Relaxed crystal structures

Na2Au6In5 (Pm-3), relaxed in r2SCAN:
{"group": "Pm-3", "cell": {"a": 9.344}, "sites": [["Na", "6f", 0.3284, 0, 0.5], ["Au", "6e", 0.2407, 0, 0], ["Au", "12k", 0.5, 0.2408, 0.3266], ["In", "1b", 0.5, 0.5, 0.5], ["In", "6g", 0.1654, 0.5, 0], ["In", "8i", 0.2164, 0.2164, 0.2164]]}

NaAu4Ga4 (I422), relaxed in r2SCAN:
{"group": "I422", "cell": {"a": 8.751, "c": 4.883}, "sites": [["Na", "2a", 0, 0, 0], ["Au", "8j", 0.1825, 0.6825, 0.25], ["Ga", "8j", 0.3889, 0.8889, 0.25]]}

NaAu4In4 (I422), relaxed in r2SCAN:
{"group": "I422", "cell": {"a": 9.366, "c": 5.279}, "sites": [["Na", "2a", 0, 0, 0], ["Au", "8j", 0.1788, 0.6788, 0.25], ["In", "8j", 0.3825, 0.8825, 0.25]]}

NaAu4Zn4 (P4/mbm), relaxed in r2SCAN:
{"group": "P4/mbm", "cell": {"a": 7.821, "c": 5.49}, "sites": [["Na", "2a", 0, 0, 0], ["Au", "8k", 0.1763, 0.6763, 0.2507], ["Zn", "4g", 0.3795, 0.8795, 0], ["Zn", "4h", 0.3771, 0.8771, 0.5]]}

NaAu4Al4 (I422), relaxed in r2SCAN:
{"group": "I422", "cell": {"a": 8.756, "c": 4.8}, "sites": [["Na", "2a", 0, 0, 0], ["Au", "8j", 0.1828, 0.6828, 0.25], ["Al", "8j", 0.3906, 0.8906, 0.25]]}

NaAu4Al4 (I422), relaxed in PBEsol:
{"group": "I422", "cell": {"a": 8.731, "c": 4.793}, "sites": [["Na", "2a", 0, 0, 0], ["Au", "8j", 0.1828, 0.6828, 0.25], ["Al", "8j", 0.3903, 0.8903, 0.25]]}

NaAu5Ga3 (C2), relaxed in r2SCAN:
{"group": "C2", "cell": {"a": 4.962, "b": 12.608, "c": 6.775, "beta": 114.39}, "sites": [["Na", "2a", 0, 0, 0], ["Au", "2b", 0, 0.4178, 0.5], ["Au", "2b", 0, 0.0465, 0.5], ["Au", "4c", 0.321, 0.2557, 0.1169], ["Au", "2b", 0, 0.6331, 0.5], ["Ga", "2b", 0, 0.8465, 0.5], ["Ga", "4c", 0.0771, 0.2342, 0.7103]]}

NaAu4InGa3 (C2), relaxed in r2SCAN:
{"group": "C2", "cell": {"a": 4.997, "b": 12.76, "c": 6.679, "beta": 111.78}, "sites": [["Na", "2a", 0, 0, 0], ["Au", "2b", 0, 0.4262, 0.5], ["Au", "2b", 0, 0.0645, 0.5], ["Au", "4c", 0.3157, 0.2633, 0.131], ["In", "2b", 0, 0.639, 0.5], ["Ga", "2b", 0, 0.8666, 0.5], ["Ga", "4c", 0.1107, 0.2503, 0.7224]]}

NaAu3Ga5 (C2), relaxed in r2SCAN:
{"group": "C2", "cell": {"a": 5.149, "b": 11.765, "c": 6.755, "beta": 109.13}, "sites": [["Na", "2a", 0, 0, 0], ["Ga", "2b", 0, 0.4218, 0.5], ["Au", "2b", 0, 0.0775, 0.5], ["Au", "4c", 0.3642, 0.2415, 0.1496], ["Ga", "2b", 0, 0.6315, 0.5], ["Ga", "2b", 0, 0.8599, 0.5], ["Ga", "4c", 0.0879, 0.2527, 0.7552]]}

Na2Au8InAl7 (C2), relaxed in r2SCAN:
{"group": "C2", "cell": {"a": 12.423, "b": 12.55, "c": 4.86, "beta": 89.92}, "sites": [["Na", "4c", 0.2494, 0, 0.7236], ["Au", "2a", 0, 0.4227, 0], ["Au", "2a", 0, 0.0688, 0], ["Au", "4c", 0.313, 0.2623, -0.0002], ["Au", "2b", 0, 0.9348, 0.5], ["Au", "2b", 0, 0.5594, 0.5], ["Au", "4c", 0.3181, 0.7493, 0.4996], ["In", "2a", 0, 0.6406, 0], ["Al", "2a", 0, 0.8651, 0], ["Al", "4c", 0.1097, 0.247, 0.0006], ["Al", "2b", 0, 0.1398, 0.5], ["Al", "2b", 0, 0.3563, 0.5], ["Al", "4c", 0.1107, 0.7544, 0.5003]]}

Na2Au8InAl7 (I222), relaxed in r2SCAN:
{"group": "I222", "cell": {"a": 12.436, "b": 12.539, "c": 9.734}, "sites": [["Na", "8k", 0.2489, 0.2495, 0.3663], ["In", "4g", 0, 0.1161, 0], ["Au", "4e", 0.1916, 0, 0], ["Au", "4f", 0.1819, 0, 0.5], ["Au", "4g", 0, 0.3283, 0], ["Au", "4h", 0.5, 0.1803, 0], ["Au", "8k", -0.0004, 0.1852, 0.2625], ["Au", "8k", 0.1817, 0.4999, 0.2491], ["Al", "4h", 0.5, 0.3914, 0], ["Al", "4f", 0.3879, 0, 0.5], ["Al", "4e", 0.3924, 0, 0], ["Al", "8k", 0.1107, 0.0001, 0.2513], ["Al", "8k", -0.0001, 0.3911, 0.2518]]}

Na2Au8InAl7 (P1), relaxed in r2SCAN:
{"group": "P1", "cell": {"a": 6.678, "b": 6.718, "c": 10.125, "alpha": 114.1, "beta": 113.72, "gamma": 82.16}, "sites": [["In", "1a", 0, 0, 0], ["Na", "1a", 0.3153, -0.4554, 0.8157], ["Au", "1a", 0.2965, 1.1555, 0.2981], ["Au", "1a", 0.2166, 1.092, 0.8456], ["Au", "1a", 0.6587, 0.2797, 0.0335], ["Au", "1a", 0.6028, 0.1932, 0.6032], ["Au", "1a", 0.1682, 0.7647, 0.5345], ["Au", "1a", -0.2291, 0.6343, 0.7728], ["Au", "1a", 0.7147, 0.5816, 0.3536], ["Au", "1a", 1.1042, 0.6823, 1.11], ["Na", "1a", 0.8243, 0.0512, 0.3278], ["Al", "1a", 0.5266, -0.0197, 0.7468], ["Al", "1a", 0.3886, 0.8384, 0.3921], ["Al", "1a", 0.8836, 0.3389, 0.8874], ["Al", "1a", 1.0261, 0.475, 0.252], ["Al", "1a", 0.8577, 0.8666, 0.6381], ["Al", "1a", 0.3586, 0.3636, 0.1408], ["Al", "1a", 0.4956, 0.5099, 0.497]]}

Na2Au8InAl7 (P1), relaxed in r2SCAN:
{"group": "P1", "cell": {"a": 6.7, "b": 6.703, "c": 9.688, "alpha": 110.81, "beta": 110.85, "gamma": 79.49}, "sites": [["Na", "1a", 0, 0, 0], ["Na", "1a", 0.0274, 0.0388, 0.5544], ["In", "1a", 0.5053, 0.8947, 0.2888], ["Au", "1a", 0.5146, 0.8744, 0.7858], ["Au", "1a", 0.5216, 0.1271, 0.0913], ["Au", "1a", 0.5238, 0.1378, 0.6146], ["Au", "1a", 0.1307, 0.5493, 0.3576], ["Au", "1a", 0.1554, 0.5161, 0.8626], ["Au", "1a", 0.908, 0.5528, 0.5596], ["Au", "1a", 0.8748, 0.5019, 1.0377], ["Au", "1a", 0.5456, 0.315, 0.4019], ["Al", "1a", 0.5252, 0.2912, 0.8941], ["Al", "1a", 0.5037, 0.7236, 0.5068], ["Al", "1a", 0.5055, 0.7172, 0.9822], ["Al", "1a", 0.7363, 0.477, 0.2563], ["Al", "1a", 0.7423, 0.4928, 0.7455], ["Al", "1a", 0.2925, 0.4978, 0.1441], ["Al", "1a", 0.3062, 0.5162, 0.6394]]}
